Relaxed structures: Im-3m Na(110) on R-3m SrSn2As2(0001)

6 cells of Na(110) on 5 of SrSn2As2(0001), with [1-1-1] along [10-10]; the film is strained by +3.2% and +1.1% in the plane and −1.7% along its normal. The learned potential PET-MAD placed the film on the substrate, for up to three pairs of terminations. DFT then relaxed up to 6 Å on each side of the interface, with the rest of the substrate held and the rest of the film rigid, and the same atoms of each slab alone.

The interface (As20Na24Sn20Sr10), relaxed in r2SCAN+rVV10:
74
Lattice="0 7.3261 0 -10.5744 -3.6631 0 0 0 40.32" pbc="T T F"
Sn -6.346 -1.218 6.687
Sn -8.461 2.445 6.687
Sn -4.231 2.445 6.687
Sn -0.001 2.445 6.687
Sn -2.116 6.108 6.687
As -8.46 0.004 8.074
As -4.23 0.004 8.074
As 0 0.004 8.074
As -6.345 3.667 8.074
As -2.115 3.667 8.074
Sr -8.46 -2.438 10.004
Sr -6.345 1.225 10.004
Sr -2.116 1.225 10.004
Sr -4.231 4.888 10.004
Sr -0.001 4.888 10.004
As -6.345 -1.221 11.977
As -8.46 2.442 11.977
As -4.23 2.442 11.977
As 0 2.442 11.977
As -2.115 6.105 11.977
Sn -8.46 0 13.333
Sn -4.23 0 13.333
Sn 0 0 13.333
Sn -6.345 3.663 13.333
Sn -2.115 3.663 13.333
Sn -8.46 -2.442 15.572
Sn -6.345 1.221 15.572
Sn -2.115 1.221 15.572
Sn -4.23 4.884 15.572
Sn 0 4.884 15.572
As -6.345 -1.221 16.928
As -8.46 2.442 16.928
As -4.23 2.442 16.928
As 0 2.442 16.928
As -2.115 6.105 16.928
Sr -8.457 0 18.889
Sr -4.231 0 18.885
Sr -10.571 3.663 18.881
Sr -6.342 3.658 18.88
Sr -2.115 3.664 18.885
As -8.455 -2.45 20.875
As -6.347 1.225 20.89
As -2.12 1.221 20.896
As -4.229 4.893 20.875
As -0.002 4.885 20.895
Sn -6.34 -1.259 22.236
Sn -8.471 2.44 22.233
Sn -0.019 2.377 22.232
Sn -4.261 2.466 22.22
Sn -2.071 6.091 22.248
Na -10.046 0.594 24.835
Na -2.805 0.935 24.801
Na -9.764 -3.15 24.907
Na -6.387 2.438 24.904
Na -3.209 4.597 24.903
Na -6.535 -1.157 25.377
Na -1.21 2.581 27.699
Na -1.18 6.224 27.689
Na -8.226 1.311 27.822
Na -4.611 0.168 27.866
Na -4.782 3.783 27.886
Na -8.328 -2.38 27.983
Na -6.487 -1.111 30.739
Na -10.012 0.11 30.739
Na -2.963 1.331 30.739
Na -6.487 2.552 30.739
Na -10.012 3.773 30.739
Na -2.963 4.994 30.739
Na -8.25 -2.328 33.643
Na -4.725 0.114 33.643
Na -8.25 1.335 33.643
Na -1.2 2.556 33.643
Na -4.725 3.777 33.643
Na -1.2 6.219 33.643

The strained slab of Im-3m Na(110) alone (Na24), relaxed in r2SCAN+rVV10:
24
Lattice="0 7.3261 0 -10.5744 -3.6631 0 0 0 22.4" pbc="T T F"
Na -6.483 -1.102 6.876
Na -10.01 0.111 6.86
Na -2.972 1.32 6.869
Na -6.48 2.56 6.875
Na -10.014 3.776 6.871
Na -2.976 4.987 6.875
Na -8.253 -2.336 9.73
Na -4.73 0.109 9.732
Na -8.249 1.326 9.722
Na -1.207 2.55 9.714
Na -4.731 3.775 9.736
Na -1.207 6.217 9.732
Na -6.486 -1.113 12.635
Na -10.01 0.108 12.635
Na -2.961 1.329 12.635
Na -6.486 2.55 12.635
Na -10.01 3.771 12.635
Na -2.961 4.992 12.635
Na -8.248 -2.33 15.54
Na -4.723 0.112 15.54
Na -8.248 1.333 15.54
Na -1.198 2.554 15.54
Na -4.723 3.775 15.54
Na -1.198 6.217 15.54
